Relaxed point defects in MgZn2Te2S (Imm2)

Each is one defect in a periodic cell, named by the atoms that it adds and removes. Nearby atoms may have rearranged, and its site needn't be the most stable one. Unless it was free, the lattice is the bulk crystal's, which may come from another functional.

S in place of one Mg atom (Mg7S9Te16Zn16, charge +1, atomic moments summing to 0.7 μB), loosely relaxed in r2SCAN+rVV10:
48
Lattice="0 -8.4645 5.9461 0 8.4645 5.9461 -12.5519 0 0" pbc="T T T"
Zn -10.639 -2.116 2.625
Zn -1.909 -2.118 2.621
Zn -10.635 2.113 2.625
Zn -1.916 2.114 2.63
Mg -6.274 -2.102 3.012
Mg -6.276 2.094 3.014
Te -10.429 -4.223 4.187
Te -2.116 -4.223 4.185
Te -10.436 -0.002 4.157
Te -2.116 -0.004 4.157
Te -10.437 4.221 4.186
Te -2.12 4.223 4.189
S -6.27 -4.204 4.305
S -6.276 -0.004 4.297
S -6.281 4.2 4.302
Zn -8.208 -4.221 5.602
Zn -4.332 -4.225 5.604
Zn -8.227 0.002 5.581
Zn -4.324 -0.001 5.581
Zn -8.218 4.225 5.602
Zn -4.344 4.225 5.6
Mg 0 -0.002 5.934
Mg -12.55 -4.22 5.967
Mg 0 4.217 5.975
Te -8.401 -6.323 7.146
Te -4.15 -6.327 7.148
Te -8.401 6.326 7.148
Te -4.148 6.324 7.144
S -12.55 -2.107 7.208
Te -8.371 -2.097 7.165
Te -4.178 -2.101 7.167
Te -8.371 2.101 7.166
Te -4.184 2.099 7.162
S -0.001 2.101 7.21
S -0.001 -6.178 7.349
S -12.548 6.18 7.342
Zn -10.632 -2.259 8.484
Zn -1.916 -2.261 8.484
Zn -10.631 2.259 8.483
Zn -1.924 2.258 8.481
Mg -6.275 -2.144 9
Mg -6.276 2.142 9
Te -10.498 0.001 9.942
Te -2.055 0 9.94
S -6.274 -0.001 10.249
S -0.002 0.026 11.322
Zn -8.154 0.001 11.675
Zn -4.391 0 11.672

S in place of one Mg atom (Mg7S9Te16Zn16, charge -1, atomic moments summing to 0.6 μB), loosely relaxed in r2SCAN+rVV10:
48
Lattice="0 -8.4645 5.9461 0 8.4645 5.9461 -12.5519 0 0" pbc="T T T"
S -0.351 0.516 0.776
Zn -10.664 -2.191 2.504
Zn -1.875 -2.129 2.517
Zn -10.536 2.135 2.638
Zn -2.095 2.201 2.757
Mg -6.293 -2.125 2.99
Mg -6.306 2.108 2.97
Te -10.404 -4.294 4.095
Te -2.125 -4.234 4.123
Te -10.458 -0.055 4.085
Te -2.108 -0.027 4.137
Te -10.419 4.254 4.127
S -6.253 -4.258 4.244
S -6.265 -0.004 4.25
Te -2.151 4.316 4.231
S -6.274 4.224 4.252
Zn -8.208 -4.277 5.544
Zn -8.232 -0.02 5.527
Zn -4.32 -4.233 5.583
Zn -4.317 -0.004 5.568
Zn -8.216 4.234 5.57
Zn -4.375 4.268 5.633
Mg -12.525 -4.151 5.843
Mg -12.543 -0.038 5.944
Mg -12.522 4.103 5.953
Te -8.393 -6.404 7.066
Te -4.188 -6.355 7.113
Te -8.337 -2.148 7.061
Te -4.137 -2.112 7.132
Te -8.352 2.091 7.075
Te -4.137 2.108 7.125
Te -8.375 6.346 7.101
Te -4.181 6.385 7.145
S -12.518 -2.133 7.218
S -12.519 2.03 7.236
S -0.001 6.131 7.19
S -0.083 -6.018 7.481
Zn -10.539 -2.062 8.511
Zn -10.551 1.98 8.545
Zn -1.886 -2.087 8.561
Zn -1.896 2.078 8.569
Mg -6.265 -2.119 8.927
Mg -6.263 2.085 8.916
Te -10.516 -0.06 10.097
Te -1.999 0.004 10.14
S -6.25 -0.013 10.198
Zn -8.287 -0.051 11.399
Zn -4.262 -0.007 11.467

S in place of one Mg atom (Mg7S9Te16Zn16, charge -3, atomic moments summing to 0.7 μB), loosely relaxed in r2SCAN+rVV10:
48
Lattice="0 -8.4645 5.9461 0 8.4645 5.9461 -12.5519 0 0" pbc="T T T"
S -11.848 0.534 0.738
Zn -11.012 -1.32 1.816
Zn -1.399 1.327 1.753
Zn -10.715 2.036 2.307
Zn -2.023 -2.259 2.631
Mg -6.15 2.118 3.042
Mg -6.411 -2.123 3.073
Te -2.043 -0.025 4.033
Te -10.405 -4.141 4.132
Te -10.432 0.028 4.132
Te -2.165 -4.362 4.21
Te -2.338 4.145 4.168
Te -10.383 4.205 4.18
S -6.279 -4.276 4.295
S -6.288 0.006 4.317
S -6.309 4.241 4.313
Zn -4.271 -0.017 5.53
Zn -8.288 -4.307 5.573
Zn -4.328 -4.35 5.635
Zn -8.268 0.022 5.615
Zn -8.271 4.312 5.629
Zn -4.362 4.315 5.676
Mg -0.128 4.054 5.797
Mg -12.5 -4.059 5.893
Mg -12.526 0.011 5.916
Te -4.048 -6.482 7.137
Te -8.385 -2.138 7.124
Te -4.142 -2.149 7.085
Te -4.183 2.077 7.128
Te -8.254 -6.37 7.157
S -0.033 2.025 7.249
Te -8.422 2.146 7.16
Te -8.482 6.43 7.154
Te -4.309 6.386 7.225
S -0.026 -1.987 7.26
S -0.108 5.65 7.527
S -0.162 -5.266 7.918
Zn -10.644 -2.17 8.574
Zn -1.954 1.965 8.604
Zn -10.684 2.19 8.639
Zn -1.943 -2.182 8.666
Mg -6.258 -2.157 8.906
Mg -6.288 2.094 8.93
Te -10.428 -0.016 10.041
Te -2.012 -0.091 10.179
S -6.265 -0.038 10.162
Zn -4.288 -0.053 11.43
Zn -8.208 0.011 11.473

Te in place of one Mg atom (Mg7S8Te17Zn16, charge +2), loosely relaxed in r2SCAN+rVV10:
48
Lattice="0 -8.4645 5.9461 0 8.4645 5.9461 -12.5519 0 0" pbc="T T T"
Te -0.003 -0.001 0.046
Zn -10.567 -2.132 2.606
Zn -1.991 -2.137 2.608
Zn -10.555 2.137 2.609
Zn -1.987 2.132 2.607
Mg -6.277 -2.101 3.013
Mg -6.274 2.095 3.015
Te -10.443 0.003 4.108
Te -2.107 -0.003 4.108
Te -10.413 -4.21 4.169
Te -2.135 -4.215 4.17
Te -10.418 4.218 4.166
Te -2.135 4.211 4.167
S -6.274 -4.202 4.29
S -6.276 -0.004 4.289
S -6.277 4.197 4.29
Zn -8.191 -4.205 5.606
Zn -4.356 -4.21 5.604
Zn -8.226 0.004 5.566
Zn -4.325 -0.002 5.566
Zn -8.198 4.213 5.6
Zn -4.357 4.206 5.602
Mg -12.55 -4.074 5.888
Mg 0 -0.002 5.918
Mg -0.001 4.071 5.889
Te -8.37 -6.327 7.12
Te -4.176 -6.331 7.121
Te -8.377 6.33 7.12
Te -4.177 6.323 7.118
Te -8.375 -2.082 7.155
Te -4.172 -2.089 7.157
Te -8.381 2.09 7.155
Te -4.174 2.085 7.155
S -0.002 2.057 7.248
S -12.547 -6.073 7.303
S -12.55 -2.061 7.251
S -0.003 6.06 7.308
Zn -10.615 -2.236 8.495
Zn -1.931 -2.244 8.496
Zn -1.935 2.243 8.496
Zn -10.621 2.254 8.49
Mg -6.274 -2.145 8.985
Mg -6.276 2.141 8.983
Te -10.405 0.01 10.003
Te -2.145 -0.002 10.006
S -6.274 -0.002 10.218
Zn -8.14 0.002 11.624
Zn -4.41 -0.002 11.625

Te in place of one Mg atom (Mg7S8Te17Zn16, charge +1, atomic moments summing to 0.6 μB), loosely relaxed in r2SCAN+rVV10:
48
Lattice="0 -8.4645 5.9461 0 8.4645 5.9461 -12.5519 0 0" pbc="T T T"
Te -12.165 -0.008 0.345
Zn -10.574 -2.173 2.642
Zn -2.009 -2.147 2.59
Zn -2.007 2.147 2.588
Zn -10.571 2.176 2.64
Mg -6.274 -2.107 3.008
Mg -6.27 2.104 3.008
Te -2.151 -4.235 4.139
Te -10.468 0.002 4.117
Te -2.111 0 4.09
Te -2.156 4.238 4.135
Te -10.418 -4.252 4.195
Te -10.42 4.253 4.194
S -6.283 -4.224 4.267
S -6.288 -0.001 4.276
S -6.287 4.22 4.268
Zn -8.186 -4.235 5.608
Zn -4.356 -4.227 5.586
Zn -8.245 0.002 5.553
Zn -4.331 0.001 5.555
Zn -8.191 4.237 5.608
Zn -4.359 4.229 5.586
Mg -0.038 -4.076 5.881
Mg -0.021 -0.002 5.927
Mg -0.042 4.071 5.876
Te -8.378 -6.345 7.133
Te -4.196 -6.348 7.103
Te -8.397 -2.097 7.134
Te -4.182 -2.103 7.116
Te -8.4 2.099 7.137
Te -4.183 2.104 7.116
Te -8.383 6.348 7.132
Te -4.197 6.347 7.105
S -0.021 -2.062 7.244
S -0.025 2.06 7.242
S -12.548 -6.033 7.335
S 0 6.024 7.336
Zn -10.64 -2.216 8.498
Zn -1.963 -2.134 8.533
Zn -1.965 2.138 8.535
Zn -10.646 2.221 8.496
Mg -6.274 -2.126 8.95
Mg -6.274 2.121 8.951
Te -10.359 0.002 10.005
Te -2.132 0.002 10.036
S -6.262 -0.003 10.207
Zn -4.325 0 11.528
Zn -8.141 0.002 11.577

Te in place of one Zn atom (Mg8S8Te17Zn15, charge +4), loosely relaxed in r2SCAN+rVV10:
48
Lattice="0 -8.4645 5.9461 0 8.4645 5.9461 -12.5519 0 0" pbc="T T T"
Zn -1.882 -2.228 2.463
Zn -10.705 -2.15 2.503
Zn -10.713 2.163 2.5
Zn -1.881 2.229 2.451
Mg -6.223 -2.236 2.978
Mg -6.218 2.227 2.98
Te -1.585 0.001 3.938
Te -11.264 0.003 4.048
Te -10.402 -4.187 4.11
Te -2.119 -4.182 4.149
Te -10.395 4.195 4.108
Te -2.112 4.175 4.149
S -6.272 -4.288 4.298
S -6.136 -0.006 4.288
S -6.27 4.275 4.305
Zn -8.225 -4.386 5.515
Zn -8.223 4.375 5.531
Zn -4.319 -4.307 5.565
Te -8.319 0 5.565
Zn -4.312 4.302 5.564
Mg -12.545 -4.192 5.881
Mg -12.537 4.201 5.884
Zn -4.551 -0.007 6.009
Mg -0.396 0.001 6.488
Te -4.147 -6.402 7.128
S -12.547 -6.297 7.076
Te -4.089 -2.207 7.119
Te -4.084 2.197 7.111
S -12.548 6.301 7.086
Te -4.148 6.393 7.132
Te -8.393 -6.401 7.206
Te -8.379 -2.247 7.202
Te -8.371 2.244 7.218
Te -8.391 6.409 7.2
S -12.538 -2.195 7.302
S -12.536 2.197 7.295
Zn -1.9 -2.181 8.641
Zn -1.896 2.178 8.639
Zn -10.717 -2.088 8.682
Zn -10.721 2.098 8.682
Mg -6.101 -2.098 9.007
Mg -6.089 2.081 9.007
Te -2.106 -0.002 10.045
Te -10.385 0.004 10.128
S -6.248 -0.007 10.214
Zn -8.152 0.005 11.522
Zn -4.298 -0.005 11.495
Mg -0.02 -0.001 11.857

Mg in place of one S atom (Mg9S7Te16Zn16, charge +2), loosely relaxed in r2SCAN+rVV10:
48
Lattice="0 -8.4645 5.9461 0 8.4645 5.9461 -12.5519 0 0" pbc="T T T"
Zn -1.476 2.134 2.417
Zn -1.95 -1.98 2.534
Zn -10.576 -2.173 2.641
Zn -10.185 2.12 2.891
Mg -6.262 -2.112 3.011
Mg -6.362 2.112 3.105
Te -2.063 0.095 4.065
Te -2.076 4.143 4.086
Te -10.452 -4.267 4.21
Te -2.124 -4.165 4.17
Te -10.447 -0.055 4.178
Te -10.459 4.292 4.177
S -6.305 -4.227 4.263
S -6.271 -0.011 4.292
S -6.28 4.236 4.294
Zn -4.297 0.05 5.535
Zn -4.312 4.184 5.547
Zn -8.216 -4.189 5.597
Zn -4.442 -4.199 5.629
Zn -8.195 -0.011 5.624
Zn -8.21 4.249 5.621
Mg -1.954 -6.353 5.782
Mg -12.485 -4.067 6.039
Mg -0.028 0.051 5.964
Mg -0.031 4.175 5.968
Mg -12.483 8.264 6.009
Te -8.337 -6.351 7.091
Te -4.157 -2.065 7.106
Te -8.393 2.121 7.128
Te -4.174 2.113 7.143
Te -4.161 6.303 7.11
Te -4.279 -6.345 7.177
Te -8.364 -2.113 7.159
Te -8.376 6.344 7.163
S -12.526 -2.017 7.294
S -12.549 2.112 7.284
S -12.533 6.239 7.299
Zn -1.944 -2.264 8.476
Zn -1.952 2.119 8.519
Zn -10.566 -2.059 8.575
Zn -10.598 2.121 8.563
Mg -6.255 -2.127 8.957
Mg -6.305 2.115 8.953
Te -2.133 -0.075 10.106
Te -10.445 0.034 10.146
S -6.305 -0.01 10.206
Zn -8.211 -0.047 11.543
Zn -4.446 -0.026 11.577

Mg in place of one S atom (Mg9S7Te16Zn16, charge +4), loosely relaxed in r2SCAN+rVV10:
48
Lattice="0 -8.4645 5.9461 0 8.4645 5.9461 -12.5519 0 0" pbc="T T T"
S -12.549 -1.942 1.373
Zn -10.521 -2.102 2.52
Zn -2.024 -2.102 2.523
Mg -6.271 -2.114 2.935
Zn -9.922 2.126 2.907
Mg -6.258 2.121 2.937
Zn -2.6 2.119 2.885
Te -10.373 -4.269 3.988
Te -2.163 -4.269 3.991
S -6.273 -4.23 4.167
Te -10.501 -0.034 4.185
S -6.281 0 4.179
Te -2.052 -0.034 4.191
S -6.277 4.239 4.182
Te -10.505 4.276 4.2
Te -2.052 4.268 4.196
Mg -0.006 2.118 4.384
Zn -8.176 -4.183 5.471
Zn -4.366 -4.183 5.462
Mg -12.546 -3.85 5.509
Zn -8.129 0 5.583
Zn -4.431 0.002 5.575
Zn -8.125 4.244 5.585
Zn -4.434 4.241 5.588
Mg -12.549 -0.22 6.2
Mg -0.004 4.433 6.225
Te -8.308 -6.34 6.969
Te -4.226 -6.347 6.953
Te -8.363 -2.146 7.041
Te -4.189 -2.146 7.033
Te -8.328 2.122 7.039
Te -4.223 2.117 7.038
S -0.001 2.106 7.027
Te -8.36 6.384 7.048
Te -4.184 6.385 7.044
S -12.55 -2.298 7.317
Zn -10.553 2.117 8.351
Zn -1.999 2.117 8.352
Zn -10.521 -2.115 8.468
Zn -2.03 -2.128 8.458
Mg -6.275 -2.113 8.878
Mg -6.275 2.115 8.901
Te -10.372 0.046 9.944
Te -2.174 0.035 9.931
S -6.277 -0.002 10.119
Mg 0.001 -0.423 11.433
Zn -8.176 -0.04 11.431
Zn -4.37 -0.047 11.415

Mg in place of one S atom (Mg9S7Te16Zn16, charge -2), relaxed in r2SCAN+rVV10:
48
Lattice="0 -8.4645 5.9461 0 8.4645 5.9461 -12.5519 0 0" pbc="T T T"
Mg -0.02 0.217 0.465
Zn -10.619 -2.063 2.599
Zn -1.92 -2.066 2.643
Mg -6.283 -2.05 2.925
Mg -12.448 1.85 2.99
Mg -6.258 2.085 3.083
Te -10.487 -4.171 4.141
Te -10.512 4.058 4.094
Te -2.086 4.06 4.099
S -6.277 -4.15 4.194
Te -2.061 -4.196 4.153
Te -10.454 0.031 4.177
Te -2.092 0.064 4.166
S -6.284 4.188 4.34
S -6.276 -0.026 4.351
Zn -8.22 -4.231 5.525
Zn -4.333 -4.231 5.521
Zn -4.272 -0.05 5.646
Zn -8.313 4.184 5.584
Zn -4.261 4.2 5.606
Zn -8.265 -0.036 5.657
Mg -0.008 -0.027 6.01
Mg -0.02 4.246 5.971
Mg -12.55 -4.203 6.217
Te -8.181 -6.37 7.042
Te -4.331 -6.359 7.05
Zn -10.827 -6.105 6.97
Te -8.401 6.368 7.065
Te -4.149 6.369 7.096
Zn -1.707 -6.03 7.194
Te -8.426 -2.171 7.177
Te -4.128 -2.178 7.177
Te -8.404 2.098 7.187
Te -4.161 2.091 7.185
S -0.002 2.118 7.255
S -0.006 6.308 7.251
S -0.006 -2.013 7.359
Zn -10.648 2.119 8.625
Zn -1.914 2.105 8.614
Zn -10.651 -2.152 8.697
Zn -1.909 -2.162 8.704
Mg -6.274 -2.222 8.916
Mg -6.277 2.131 8.979
S -6.258 -0.069 10.101
Te -10.517 0.014 10.193
Te -2.021 0.008 10.197
Zn -8.184 0.004 11.432
Zn -4.339 0.003 11.454

Mg in place of one S atom (Mg9S7Te16Zn16, charge -4), loosely relaxed in r2SCAN+rVV10:
48
Lattice="0 -8.4645 5.9461 0 8.4645 5.9461 -12.5519 0 0" pbc="T T T"
Mg -0.185 0.047 0.265
Mg -1.432 2.202 1.868
Zn -10.627 -2.109 2.551
Zn -1.981 -2.022 2.578
Mg -6.347 2.112 2.923
Mg -6.298 -2.035 3.026
Zn -11.652 1.967 3.125
Te -10.553 -4.194 4.104
Te -2.183 -4.165 4.051
Te -2.166 0.104 4.08
Te -2.149 4.161 4.11
S -6.351 -4.206 4.188
Te -10.355 4.228 4.216
Te -10.356 -0.116 4.281
S -6.283 0.041 4.321
S -6.275 4.17 4.34
Zn -8.307 -4.345 5.537
Zn -4.394 -4.274 5.494
Zn -4.276 -0.055 5.58
Zn -4.269 4.283 5.591
Zn -8.181 -0.074 5.696
Zn -8.225 4.296 5.671
Mg -0.053 0.044 5.883
Mg -0.009 4.216 5.883
Mg -0.214 -4.155 6.116
Zn -11.497 -6.247 6.743
Te -8.461 -6.39 7.128
Te -4.266 -6.319 7.077
Te -4.221 -2.198 7.109
Te -4.199 2.114 7.128
Te -4.244 6.434 7.107
Te -8.356 6.453 7.143
Te -8.349 -2.237 7.155
Te -8.429 2.105 7.169
S -0.027 2.125 7.214
S -0.036 6.243 7.233
S -0.033 -1.962 7.25
Zn -10.628 -2.155 8.542
Zn -1.97 -2.192 8.533
Zn -10.683 2.083 8.622
Zn -1.957 2.108 8.558
Mg -6.303 2.11 8.932
Mg -6.274 -2.224 8.974
Te -2.151 -0.051 10.037
Te -10.556 -0.069 10.107
S -6.326 -0.043 10.123
Zn -8.277 0.073 11.457
Zn -4.381 0.072 11.457

Mg in place of one S atom (Mg9S7Te16Zn16, charge +1, atomic moments summing to 0.4 μB), loosely relaxed in r2SCAN+rVV10:
48
Lattice="0 -8.4645 5.9461 0 8.4645 5.9461 -12.5519 0 0" pbc="T T T"
Zn -0.736 2.135 2.459
Zn -1.935 -2.03 2.616
Zn -10.771 2.247 2.617
Zn -10.601 -2.105 2.698
Mg -6.257 -2.079 2.995
Mg -6.483 2.141 3.111
Te -1.988 0.154 3.993
Te -2.033 4.08 4.019
Te -10.427 0.066 4.139
Te -10.483 -4.246 4.222
S -6.322 -4.205 4.225
Te -10.366 4.31 4.231
Te -2.047 -4.221 4.277
S -6.239 0.017 4.291
S -6.243 4.271 4.287
Zn -4.233 0.088 5.507
Zn -4.255 4.181 5.514
Zn -8.22 -4.225 5.588
Zn -4.449 -4.211 5.586
Zn -8.201 0.017 5.585
Zn -8.147 4.292 5.655
Mg -12.549 -0.024 5.943
Mg -0.004 4.164 5.936
Mg -12.544 8.156 5.908
Mg -2.077 -6.438 6.002
Mg -12.336 -4.344 6.3
Te -4.472 -6.337 7.139
Te -8.381 -2.096 7.116
Te -4.143 -2.059 7.062
Te -8.378 2.137 7.133
Te -4.144 2.132 7.147
Te -4.131 6.288 7.112
Te -8.509 -6.311 7.16
Te -8.393 6.387 7.187
S -12.509 -2.103 7.276
S -0.003 2.081 7.256
S -12.54 6.21 7.317
Zn -1.938 -2.283 8.469
Zn -10.611 2.164 8.543
Zn -10.568 -2.077 8.601
Zn -1.925 2.143 8.559
Mg -6.269 -2.113 8.906
Mg -6.292 2.114 8.954
Te -2.196 -0.077 10.087
Te -10.463 0.058 10.123
S -6.364 -0.022 10.198
Zn -8.255 0.028 11.585
Zn -4.519 -0.034 11.589

Mg in place of one S atom (Mg9S7Te16Zn16, charge -1, atomic moments summing to 0.3 μB), loosely relaxed in r2SCAN+rVV10:
48
Lattice="0 -8.4645 5.9461 0 8.4645 5.9461 -12.5519 0 0" pbc="T T T"
Mg -0.027 0.207 0.364
Zn -10.665 -2.091 2.679
Zn -1.897 -2.079 2.712
Mg -6.28 -2.038 2.922
Mg -12.42 2.111 3.059
Mg -6.27 2.113 3.13
Te -10.481 0.098 4.111
Te -2.07 0.139 4.094
Te -10.496 4.12 4.124
Te -2.081 4.114 4.109
Te -10.512 -4.233 4.213
S -6.27 -4.153 4.161
Te -2.038 -4.235 4.218
S -6.277 -0.009 4.337
S -6.279 4.233 4.344
Zn -8.196 -4.211 5.495
Zn -4.346 -4.198 5.5
Zn -8.28 0.004 5.613
Zn -4.263 0.009 5.605
Zn -8.286 4.211 5.614
Zn -4.266 4.231 5.617
Mg -0.009 -0.053 5.986
Mg -0.016 4.285 5.996
Mg -0.015 -4.418 6.296
Te -8.116 -6.361 7.002
Te -4.402 -6.343 7.019
Zn -10.683 -6.345 7.052
Te -8.44 -2.145 7.121
Te -4.106 -2.132 7.126
Te -8.441 6.358 7.124
Te -4.113 6.37 7.135
Te -8.406 2.106 7.179
Te -4.147 2.115 7.174
S -0.002 2.114 7.231
S -0.006 -2.113 7.282
S -0.014 6.354 7.278
Zn -1.865 -6.232 7.378
Zn -10.658 -2.15 8.634
Zn -10.653 2.112 8.603
Zn -1.904 2.118 8.601
Zn -1.891 -2.14 8.659
Mg -6.273 -2.204 8.866
Mg -6.272 2.108 8.971
S -6.265 -0.092 10.112
Te -10.515 -0.006 10.16
Te -2.034 0.014 10.176
Zn -8.198 -0.046 11.438
Zn -4.344 -0.028 11.456

Mg in place of one S atom (Mg9S7Te16Zn16, charge -3, atomic moments summing to 0.4 μB), loosely relaxed in r2SCAN+rVV10:
48
Lattice="0 -8.4645 5.9461 0 8.4645 5.9461 -12.5519 0 0" pbc="T T T"
Mg -0.002 0.056 0.361
Zn -10.607 -2.046 2.658
Zn -1.94 -2.036 2.67
Mg -6.273 -2.019 2.989
Mg -12.469 2.048 2.996
Mg -6.273 2.114 3.043
Te -10.49 -4.177 4.161
S -6.279 -4.166 4.187
Te -2.069 -4.168 4.166
Te -10.46 0.075 4.192
Te -2.103 0.107 4.166
Te -10.452 4.112 4.16
Te -2.091 4.116 4.156
S -6.28 0.023 4.367
S -6.275 4.2 4.368
Zn -8.218 -4.265 5.524
Zn -4.342 -4.255 5.523
Zn -8.29 4.256 5.649
Zn -4.249 4.255 5.634
Zn -8.284 -0.017 5.655
Zn -4.264 -0.023 5.654
Mg -0.02 -0.03 6.001
Mg -0.001 4.248 5.977
Mg -0.017 -4.256 6.243
Zn -11.015 -6.313 6.825
Zn -1.527 -6.322 6.934
Te -8.273 -6.355 7.077
Te -4.272 -6.34 7.078
Te -8.383 -2.182 7.144
Te -8.376 6.427 7.137
Te -4.169 6.416 7.132
Te -4.164 -2.184 7.152
Te -8.401 2.118 7.207
Te -4.15 2.123 7.201
S -0.005 -2.04 7.334
S -0.003 2.115 7.26
S 0 6.263 7.31
Zn -10.61 -2.187 8.631
Zn -1.941 -2.18 8.647
Zn -10.653 2.115 8.639
Zn -1.905 2.126 8.64
Mg -6.274 -2.221 8.941
Mg -6.271 2.12 8.978
S -6.266 -0.062 10.122
Te -10.498 -0.045 10.13
Te -2.047 -0.032 10.134
Zn -8.201 0.036 11.454
Zn -4.336 0.041 11.468

Mg in place of one Te atom (Mg9S8Te15Zn16, charge +2), loosely relaxed in r2SCAN+rVV10:
48
Lattice="0 -8.4645 5.9461 0 8.4645 5.9461 -12.5519 0 0" pbc="T T T"
Mg -0.074 -0.002 0.032
Zn -10.701 -2.298 2.513
Zn -10.706 2.3 2.512
Zn -2.003 -2.142 2.625
Zn -2.005 2.148 2.622
Mg -6.227 -2.174 3.035
Mg -6.227 2.173 3.036
Mg -9.305 -0.004 3.427
Te -2.147 -4.264 4.127
Te -2.075 0.003 4.122
Te -2.14 4.268 4.126
Te -10.499 -4.227 4.216
Te -10.495 4.226 4.208
S -6.291 -4.261 4.305
S -6.364 0.001 4.271
S -6.287 4.262 4.3
Zn -8.234 -4.22 5.547
Zn -8.23 4.22 5.543
Zn -4.335 -4.247 5.599
Zn -4.292 0.002 5.584
Zn -4.331 4.258 5.592
Mg -0.106 -4.219 5.985
Zn -7.871 0.008 6.018
Mg -0.051 0.001 5.987
Mg -0.099 4.22 5.985
Te -4.201 -6.366 7.125
Te -4.203 -2.113 7.103
Te -4.2 2.121 7.098
Te -4.198 6.368 7.127
Te -8.405 -6.366 7.183
S -0.064 -6.349 7.244
Te -8.439 -2.178 7.18
S -0.002 -2.096 7.229
S 0.001 2.096 7.23
Te -8.43 2.19 7.189
S -0.064 6.347 7.248
Te -8.397 6.362 7.176
Zn -1.973 -2.081 8.527
Zn -1.972 2.087 8.527
Zn -10.679 -2.099 8.608
Zn -10.676 2.105 8.608
Mg -6.264 -2.107 8.966
Mg -6.253 2.109 8.971
Te -10.494 0.002 10.144
Te -2.147 0.002 10.09
S -6.323 0 10.229
Zn -8.259 0 11.505
Zn -4.368 -0.001 11.515

Mg in place of one Te atom (Mg9S8Te15Zn16, charge +4), loosely relaxed in r2SCAN+rVV10:
48
Lattice="0 -8.4645 5.9461 0 8.4645 5.9461 -12.5519 0 0" pbc="T T T"
Mg -0.108 0 0.027
Zn -10.712 -2.643 2.316
Zn -10.719 2.639 2.324
Zn -1.989 -2.154 2.624
Zn -1.991 2.167 2.623
Mg -8.34 0 2.8
Mg -6.073 -2.272 3.068
Mg -6.076 2.271 3.066
Te -2.22 -4.224 4.138
Te -2.038 0.005 4.095
Te -2.216 4.234 4.14
Te -10.547 -4.251 4.257
S -6.293 -4.303 4.335
S -6.409 0 4.251
Te -10.552 4.253 4.262
S -6.293 4.3 4.335
Zn -8.254 -4.027 5.432
Zn -8.255 4.033 5.432
Zn -4.135 0.003 5.643
Zn -4.357 -4.248 5.653
Zn -4.356 4.252 5.652
Mg -0.216 -4.202 5.978
Mg -0.219 4.204 5.983
Zn -7.744 -0.001 6.151
Mg -0.504 0.002 6.344
Te -4.166 -6.385 7.111
Te -4.234 -2.111 7.121
Te -4.235 2.115 7.123
Te -4.165 6.387 7.111
Te -8.387 -6.284 7.189
S -0.073 -6.337 7.225
Te -8.475 -2.171 7.215
Te -8.476 2.174 7.209
Te -8.381 6.289 7.188
S -0.072 6.338 7.226
S -0.053 -2.149 7.297
S -0.054 2.151 7.301
Zn -10.721 -2.078 8.633
Zn -2.017 -2.125 8.592
Zn -10.717 2.079 8.633
Zn -2.02 2.132 8.594
Mg -6.277 -2.087 8.988
Mg -6.28 2.086 8.985
Te -2.167 0.003 10.086
Te -10.519 -0.001 10.166
S -6.341 0.001 10.255
Zn -8.289 0.004 11.465
Zn -4.372 0.002 11.498

Mg in place of one Te atom (Mg9S8Te15Zn16, charge -4), loosely relaxed in r2SCAN+rVV10:
48
Lattice="0 -8.4645 5.9461 0 8.4645 5.9461 -12.5519 0 0" pbc="T T T"
Mg -12.386 0.002 0.174
Zn -1.865 2.088 2.539
Zn -1.855 -2.076 2.551
Mg -6.216 -2.125 2.9
Mg -8.902 -0.026 2.873
Mg -6.215 2.083 2.911
Zn -11.134 1.26 3.628
Zn -11.15 -1.245 3.67
Te -10.413 -4.074 4.057
S -6.356 -0.028 4.122
Te -10.435 4.077 4.057
Te -2.062 4.179 4.149
Te -2.06 -4.176 4.153
Te -2.09 0.012 4.169
S -6.227 4.162 4.248
S -6.223 -4.18 4.267
Zn -9.688 0.043 5.39
Zn -4.401 0.002 5.403
Zn -8.265 -4.102 5.548
Zn -8.271 4.096 5.53
Zn -4.277 -4.176 5.573
Zn -4.286 4.182 5.559
Mg -12.292 0.005 5.878
Mg -12.413 -4.196 5.969
Mg -12.423 4.208 5.973
Te -8.295 -6.323 7.021
Te -8.29 6.314 7.001
Te -4.113 -6.344 7.066
Te -4.156 -2.071 7.128
Te -8.351 -2.026 7.114
Te -8.346 2.031 7.119
Te -4.159 2.08 7.126
Te -4.106 6.338 7.066
S -0.009 -6.291 7.172
S -0.004 6.299 7.177
S -12.541 -2.117 7.307
S -12.535 2.124 7.302
Zn -10.533 -2.187 8.616
Zn -1.908 -2.131 8.581
Zn -1.907 2.139 8.574
Zn -10.532 2.192 8.62
Mg -6.316 -2.184 8.918
Mg -6.308 2.179 8.924
Te -10.387 0.001 10.096
S -6.154 -0.002 10.11
Te -1.985 0.005 10.123
Zn -8.085 0.004 11.452
Zn -4.25 -0.001 11.46

Mg in place of one Te atom (Mg9S8Te15Zn16, charge +3, atomic moments summing to 0.3 μB), relaxed in r2SCAN+rVV10:
48
Lattice="0 -8.4645 5.9461 0 8.4645 5.9461 -12.5519 0 0" pbc="T T T"
Mg -0.081 -0.003 0.027
Zn -10.654 -2.447 2.407
Zn -10.663 2.475 2.393
Zn -1.972 -2.151 2.625
Zn -1.976 2.158 2.621
Mg -6.139 -2.22 3.037
Mg -6.143 2.217 3.037
Mg -8.766 -0.001 3.102
Te -2.182 -4.235 4.145
Te -2.086 0.004 4.105
Te -2.176 4.239 4.145
Te -10.516 -4.224 4.238
S -6.416 0 4.234
Te -10.518 4.234 4.236
S -6.292 -4.279 4.312
S -6.287 4.277 4.309
Zn -8.238 -4.133 5.5
Zn -8.235 4.132 5.493
Zn -4.353 -4.244 5.628
Zn -4.258 0.002 5.591
Zn -4.346 4.246 5.624
Mg -0.151 -4.219 5.984
Zn -7.885 0.001 6.04
Mg -0.148 4.219 5.991
Mg -0.43 0.001 6.274
Te -4.164 -6.373 7.115
Te -4.23 -2.107 7.11
Te -4.229 2.11 7.11
Te -4.159 6.373 7.115
S -0.045 -6.352 7.239
Te -8.358 -6.34 7.167
Te -8.466 -2.177 7.196
Te -8.464 2.18 7.195
Te -8.349 6.339 7.164
S -0.04 6.351 7.246
S -0.046 -2.142 7.288
S -0.043 2.141 7.293
Zn -10.7 -2.095 8.622
Zn -2.019 -2.12 8.577
Zn -10.696 2.103 8.627
Zn -2.018 2.126 8.579
Mg -6.282 -2.095 8.971
Mg -6.281 2.095 8.971
Te -2.156 0.001 10.088
Te -10.498 0.001 10.151
S -6.322 0 10.236
Zn -8.263 0 11.477
Zn -4.367 0 11.506
